Relaxed structures: F-43m AlP(111)A on P41212 TeO2(110)

8 cells of AlP(111)A on 2 of TeO2(110), with [10-1] along [001]; the film is strained by +0.9% and −1.6% in the plane and +0.2% along its normal. The learned potential PET-MAD placed the film on the substrate, for up to three pairs of terminations. DFT then relaxed up to 6 Å on each side of the interface, with the rest of the substrate held and the rest of the film rigid, and the same atoms of each slab alone.

The interface (56 Al, 96 O, 56 P and 48 Te atoms), relaxed in r2SCAN+rVV10:
256
Lattice="0 7.6001 0 -13.5083 0 0 0 0 57.6" pbc="T T F"
O -8.369 2.938 7.034
O -1.615 2.938 7.034
Te -9.871 2.231 7.73
Te -3.117 2.231 7.73
Te -7.262 7.58 7.839
Te -0.508 7.58 7.839
O -9.163 0.399 8.036
O -2.409 0.399 8.036
O -7.305 6.059 8.906
O -0.55 6.059 8.906
O -13.187 1.213 8.956
O -6.433 1.213 8.956
O -9.71 2.478 9.639
O -2.956 2.478 9.639
O -10.588 5.314 9.742
O -3.834 5.314 9.742
O -12.237 3.252 10.511
O -5.483 3.252 10.511
O -8.152 4.215 10.764
O -1.398 4.215 10.764
Te -10.238 3.938 10.89
Te -3.483 3.938 10.89
Te -13.419 1.886 11.03
Te -6.665 1.886 11.03
Te -6.966 5.653 10.987
Te -0.212 5.653 10.987
Te -10.203 7.555 11.16
Te -3.449 7.555 11.16
O -8.158 7.076 11.388
O -1.403 7.076 11.388
O -12.25 0.441 11.46
O -5.496 0.441 11.46
O -9.763 1.356 12.379
O -3.009 1.356 12.379
O -10.59 6.146 12.377
O -3.836 6.146 12.377
O -13.097 2.395 13.044
O -6.343 2.395 13.044
O -7.132 5.246 13.087
O -0.378 5.246 13.087
O -8.795 3.311 14.001
O -2.041 3.311 14.001
O -11.467 4.289 14.001
O -4.713 4.289 14.001
Te -6.754 3.8 14.254
Te 0 3.8 14.254
Te -9.977 1.9 14.408
Te -3.223 1.9 14.408
Te -10.286 5.7 14.408
Te -3.531 5.7 14.408
Te -6.754 0 14.562
Te 0 0 14.562
O -8.795 0.489 14.815
O -2.041 0.489 14.815
O -11.467 7.111 14.815
O -4.713 7.111 14.815
O -13.101 1.411 15.744
O -6.347 1.411 15.744
O -7.161 6.189 15.744
O -0.407 6.189 15.744
O -9.724 2.389 16.449
O -2.97 2.389 16.449
O -10.539 5.211 16.449
O -3.784 5.211 16.449
O -12.172 3.311 17.378
O -5.418 3.311 17.378
O -8.09 4.289 17.378
O -1.336 4.289 17.378
Te -10.131 3.8 17.631
Te -3.377 3.8 17.631
Te -13.354 1.9 17.785
Te -6.6 1.9 17.785
Te -6.909 5.7 17.785
Te -0.154 5.7 17.785
Te -10.131 0 17.939
Te -3.377 0 17.939
O -12.172 0.489 18.192
O -5.418 0.489 18.192
O -8.09 7.111 18.192
O -1.336 7.111 18.192
O -9.724 1.411 19.121
O -2.97 1.411 19.121
O -10.539 6.189 19.121
O -3.784 6.189 19.121
O -13.101 2.389 19.826
O -6.347 2.389 19.826
O -7.161 5.211 19.826
O -0.407 5.211 19.826
O -8.795 3.311 20.755
O -2.041 3.311 20.755
O -11.467 4.289 20.755
O -4.713 4.289 20.755
Te -6.754 3.8 21.008
Te 0 3.8 21.008
Te -9.977 1.9 21.162
Te -3.223 1.9 21.162
Te -10.286 5.7 21.162
Te -3.531 5.7 21.162
Te -6.754 0 21.317
Te 0 0 21.317
O -8.795 0.489 21.57
O -2.041 0.489 21.57
O -11.467 7.111 21.57
O -4.713 7.111 21.57
O -13.102 1.494 22.394
O -6.378 1.506 22.372
O -7.186 6.272 22.619
O -0.429 6.264 22.593
O -9.608 2.437 23.216
O -2.827 2.433 23.202
O -10.378 5.238 23.231
O -3.617 5.242 23.216
O -5.315 3.34 23.932
O -12.087 3.336 24.034
Te -10.079 3.807 24.443
Te -3.348 3.796 24.409
O -5.167 0.511 24.522
Te -13.232 1.894 24.469
Te -6.426 1.895 24.469
O -7.963 4.304 24.502
O -1.22 4.292 24.484
O -11.944 0.535 24.635
Te -13.502 5.738 24.628
Te -6.744 5.76 24.61
Te -3.115 0.247 24.748
Te -9.906 0.262 24.733
O -7.883 7.094 25.277
O -1.141 7.082 25.258
O -9.555 1.696 25.822
O -2.812 1.676 25.84
O -3.856 6.545 26.05
O -10.492 6.675 26.2
O -5.838 2.269 26.396
O -12.843 2.263 26.485
O -13.143 5.094 26.645
O -6.235 5.003 26.681
Te -6.794 3.444 27.535
Te -0.173 3.558 27.529
Te -3.81 6.094 27.904
Te -9.933 7.091 27.999
P -9.267 4.854 28.378
O -5.205 7.122 28.729
O -12.311 3.547 28.812
P -1.792 7.11 28.783
O -11.681 7.196 28.834
O -5.429 3.504 28.859
Al -12.19 3.498 30.546
Al -5.34 7.206 30.483
Al -2.004 1.211 30.581
Al -5.285 3.422 30.587
Al -8.846 5.231 30.603
Al -11.978 7.191 30.554
Al -1.922 5.563 30.665
Al -8.732 1.553 31.086
P -0.968 3.381 31.209
P -7.595 7.158 31.316
P -4.221 1.478 31.373
P -11.011 1.588 31.397
P -4.191 5.347 31.408
P -7.514 3.462 31.451
P -11.005 5.29 31.523
P -0.605 7.246 31.623
Al -0.88 3.417 33.648
Al -7.58 7.215 33.745
Al -10.971 1.548 33.79
Al -4.198 1.513 33.751
Al -7.559 3.431 33.829
Al -10.987 5.324 33.845
Al -4.184 5.33 33.771
Al -0.754 7.235 33.925
P -6.428 1.506 34.576
P -13.187 1.595 34.601
P -9.796 3.429 34.598
P -3.066 3.416 34.569
P -13.215 5.262 34.611
P -6.417 5.342 34.581
P -9.812 7.239 34.574
P -3.038 7.23 34.584
Al -13.17 1.528 36.956
Al -6.416 1.528 36.956
Al -9.793 3.428 36.956
Al -3.039 3.428 36.956
Al -13.17 5.328 36.956
Al -6.416 5.328 36.956
Al -9.793 7.228 36.956
Al -3.039 7.228 36.956
P -8.652 1.529 37.752
P -1.897 1.529 37.752
P -12.029 3.429 37.752
P -5.274 3.429 37.752
P -8.652 5.329 37.752
P -1.897 5.329 37.752
P -12.029 7.229 37.752
P -5.274 7.229 37.752
Al -8.667 1.528 40.118
Al -1.913 1.528 40.118
Al -12.044 3.428 40.118
Al -5.29 3.428 40.118
Al -8.667 5.328 40.118
Al -1.913 5.328 40.118
Al -12.044 7.228 40.118
Al -5.29 7.228 40.118
P -10.903 1.529 40.914
P -4.149 1.529 40.914
P -7.526 3.429 40.914
P -0.772 3.429 40.914
P -10.903 5.329 40.914
P -4.149 5.329 40.914
P -7.526 7.229 40.914
P -0.772 7.229 40.914
Al -10.918 1.528 43.28
Al -4.164 1.528 43.28
Al -7.541 3.428 43.28
Al -0.787 3.428 43.28
Al -10.918 5.328 43.28
Al -4.164 5.328 43.28
Al -7.541 7.228 43.28
Al -0.787 7.228 43.28
P -13.154 1.529 44.077
P -6.4 1.529 44.077
P -9.777 3.429 44.077
P -3.023 3.429 44.077
P -13.154 5.329 44.077
P -6.4 5.329 44.077
P -9.777 7.229 44.077
P -3.023 7.229 44.077
Al -13.131 1.518 46.449
Al -6.377 1.552 46.448
Al -9.762 3.435 46.443
Al -3.029 3.436 46.447
Al -6.377 5.318 46.449
Al -13.131 5.352 46.448
Al -9.783 7.236 46.447
Al -3.008 7.235 46.443
P -8.607 1.514 47.241
P -1.853 1.557 47.241
P -12.019 3.436 47.244
P -5.24 3.435 47.216
P -1.853 5.314 47.241
P -8.607 5.357 47.241
P -11.994 7.235 47.216
P -5.264 7.236 47.244
Al -2.079 1.153 49.565
Al -8.831 1.92 49.563
Al -11.505 3.437 49.554
Al -5.226 3.439 49.593
Al -8.833 4.953 49.565
Al -2.077 5.72 49.563
Al -11.98 7.239 49.593
Al -4.75 7.237 49.554
P -10.855 1.491 50.567
P -4.102 1.584 50.565
P -7.417 3.437 50.554
P -4.101 5.292 50.567
P -10.856 5.384 50.565
P -0.662 7.237 50.554

The strained slab of F-43m AlP(111)A alone (56 Al and 56 P atoms), relaxed in r2SCAN+rVV10:
112
Lattice="0 7.6001 0 -13.5083 0 0 0 0 35.84" pbc="T T F"
P -9.844 3.434 7.113
P -3.09 7.235 7.114
Al -2.106 1.302 8.605
Al -8.861 1.766 8.604
Al -11.803 3.433 8.6
Al -8.86 5.101 8.604
Al -2.107 5.566 8.605
Al -5.049 7.234 8.6
P -0.824 3.435 9.047
P -7.579 7.234 9.047
Al -5.354 3.434 9.485
Al -12.108 7.233 9.485
P -10.944 1.546 9.713
P -4.19 1.521 9.713
P -7.601 3.433 9.704
P -10.944 5.321 9.713
P -4.191 5.346 9.714
P -0.846 7.233 9.704
Al -0.819 3.433 11.626
Al -7.573 7.232 11.625
Al -7.562 3.433 12.046
Al -0.808 7.233 12.046
Al -10.964 1.515 12.051
Al -4.21 1.55 12.051
Al -4.209 5.315 12.051
Al -10.963 5.351 12.051
P -6.468 1.471 12.728
P -13.221 1.594 12.728
P -2.98 3.432 12.727
P -13.221 5.271 12.728
P -6.467 5.394 12.728
P -9.735 7.233 12.727
P -9.81 3.433 12.775
P -3.056 7.233 12.775
Al -13.173 1.532 15.109
Al -6.419 1.532 15.109
Al -9.796 3.432 15.109
Al -3.042 3.432 15.109
Al -13.173 5.332 15.109
Al -6.419 5.332 15.109
Al -9.796 7.232 15.109
Al -3.042 7.232 15.109
P -8.655 1.533 15.905
P -1.901 1.533 15.905
P -12.032 3.433 15.905
P -5.278 3.433 15.905
P -8.655 5.333 15.905
P -1.901 5.333 15.905
P -12.032 7.233 15.905
P -5.278 7.233 15.905
Al -8.67 1.532 18.271
Al -1.916 1.532 18.271
Al -12.047 3.432 18.271
Al -5.293 3.432 18.271
Al -8.67 5.332 18.271
Al -1.916 5.332 18.271
Al -12.047 7.232 18.271
Al -5.293 7.232 18.271
P -10.906 1.533 19.067
P -4.152 1.533 19.067
P -7.529 3.433 19.067
P -0.775 3.433 19.067
P -10.906 5.333 19.067
P -4.152 5.333 19.067
P -7.529 7.233 19.067
P -0.775 7.233 19.067
Al -10.922 1.532 21.433
Al -4.168 1.532 21.433
Al -7.545 3.432 21.433
Al -0.79 3.432 21.433
Al -10.922 5.332 21.433
Al -4.168 5.332 21.433
Al -7.545 7.232 21.433
Al -0.79 7.232 21.433
P -13.157 1.533 22.23
P -6.403 1.533 22.23
P -9.78 3.433 22.23
P -3.026 3.433 22.23
P -13.157 5.333 22.23
P -6.403 5.333 22.23
P -9.78 7.233 22.23
P -3.026 7.233 22.23
Al -13.134 1.522 24.602
Al -6.38 1.556 24.601
Al -9.766 3.438 24.596
Al -3.032 3.439 24.6
Al -6.38 5.322 24.602
Al -13.134 5.356 24.601
Al -9.786 7.239 24.6
Al -3.012 7.238 24.596
P -8.61 1.518 25.394
P -1.856 1.561 25.394
P -12.022 3.44 25.396
P -5.243 3.439 25.369
P -1.856 5.317 25.394
P -8.61 5.361 25.394
P -11.997 7.239 25.369
P -5.268 7.24 25.396
Al -2.082 1.157 27.718
Al -8.834 1.923 27.716
Al -11.508 3.441 27.707
Al -5.229 3.443 27.746
Al -8.837 4.957 27.718
Al -2.08 5.723 27.716
Al -11.983 7.243 27.746
Al -4.754 7.241 27.707
P -10.858 1.495 28.72
P -4.105 1.587 28.718
P -7.42 3.441 28.706
P -4.104 5.295 28.72
P -10.859 5.387 28.718
P -0.666 7.241 28.706

The strained slab of F-43m AlP(111)A alone (56 Al and 56 P atoms), relaxed in r2SCAN+rVV10:
112
Lattice="0 7.6001 0 -13.5083 0 0 0 0 33.6" pbc="T T F"
P -7.916 1.17 6.736
Al -3.423 1.252 6.683
Al -10.176 1.525 6.683
P -1.163 1.608 6.736
P -11.618 3.288 6.731
Al -7.052 3.288 6.678
P -1.161 4.971 6.736
Al -10.176 5.051 6.684
Al -3.421 5.325 6.683
P -7.916 5.407 6.737
P -4.863 7.088 6.73
Al -0.298 7.09 6.677
P -4.654 3.29 6.796
P -11.408 7.088 6.796
Al -8.037 1.38 9.111
Al -1.284 1.398 9.111
Al -11.429 3.288 9.11
Al -8.037 5.198 9.112
Al -1.283 5.18 9.111
Al -4.674 7.089 9.11
Al -4.665 3.289 9.219
Al -11.42 7.089 9.219
P -12.571 1.399 9.965
P -5.817 1.379 9.965
P -9.188 3.289 9.958
P -2.424 3.289 9.967
P -12.571 5.179 9.965
P -5.817 5.199 9.965
P -9.178 7.089 9.967
P -2.433 7.089 9.958
Al -12.577 1.389 12.33
Al -5.823 1.389 12.33
Al -9.2 3.289 12.33
Al -2.446 3.289 12.33
Al -12.577 5.189 12.33
Al -5.823 5.189 12.33
Al -9.2 7.089 12.33
Al -2.446 7.089 12.33
P -10.341 1.39 13.127
P -3.587 1.39 13.127
P -6.964 3.29 13.127
P -0.21 3.29 13.127
P -10.341 5.19 13.127
P -3.587 5.19 13.127
P -6.964 7.09 13.127
P -0.21 7.09 13.127
Al -10.325 1.389 15.492
Al -3.571 1.389 15.492
Al -6.948 3.289 15.492
Al -0.194 3.289 15.492
Al -10.325 5.189 15.492
Al -3.571 5.189 15.492
Al -6.948 7.089 15.492
Al -0.194 7.089 15.492
P -8.09 1.39 16.289
P -1.335 1.39 16.289
P -11.467 3.29 16.289
P -4.713 3.29 16.289
P -8.09 5.19 16.289
P -1.335 5.19 16.289
P -11.467 7.09 16.289
P -4.713 7.09 16.289
Al -8.074 1.389 18.655
Al -1.32 1.389 18.655
Al -11.451 3.289 18.655
Al -4.697 3.289 18.655
Al -8.074 5.189 18.655
Al -1.32 5.189 18.655
Al -11.451 7.089 18.655
Al -4.697 7.089 18.655
P -12.592 1.39 19.451
P -5.838 1.39 19.451
P -9.215 3.29 19.451
P -2.461 3.29 19.451
P -12.592 5.19 19.451
P -5.838 5.19 19.451
P -9.215 7.09 19.451
P -2.461 7.09 19.451
Al -12.577 1.389 21.817
Al -5.823 1.389 21.817
Al -9.2 3.289 21.817
Al -2.446 3.289 21.817
Al -12.577 5.189 21.817
Al -5.823 5.189 21.817
Al -9.2 7.089 21.817
Al -2.446 7.089 21.817
P -0.221 3.289 22.3
P -6.975 7.089 22.3
P -10.342 1.397 22.696
P -3.586 1.385 22.696
P -6.97 3.29 22.692
P -10.34 5.185 22.696
P -3.588 5.197 22.696
P -0.216 7.09 22.692
Al -0.252 3.289 24.508
Al -7.006 7.089 24.508
Al -10.435 1.268 25.143
Al -3.683 1.515 25.143
Al -6.831 3.297 25.142
Al -3.681 5.068 25.143
Al -10.437 5.315 25.143
Al -0.077 7.097 25.142
P -8.062 1.3 25.791
P -1.31 1.488 25.792
P -11.644 3.29 25.776
P -1.308 5.1 25.791
P -8.064 5.288 25.792
P -4.89 7.09 25.776
P -4.745 3.293 26.149
P -11.5 7.093 26.149
Al -0.233 3.296 26.916
Al -6.987 7.096 26.916
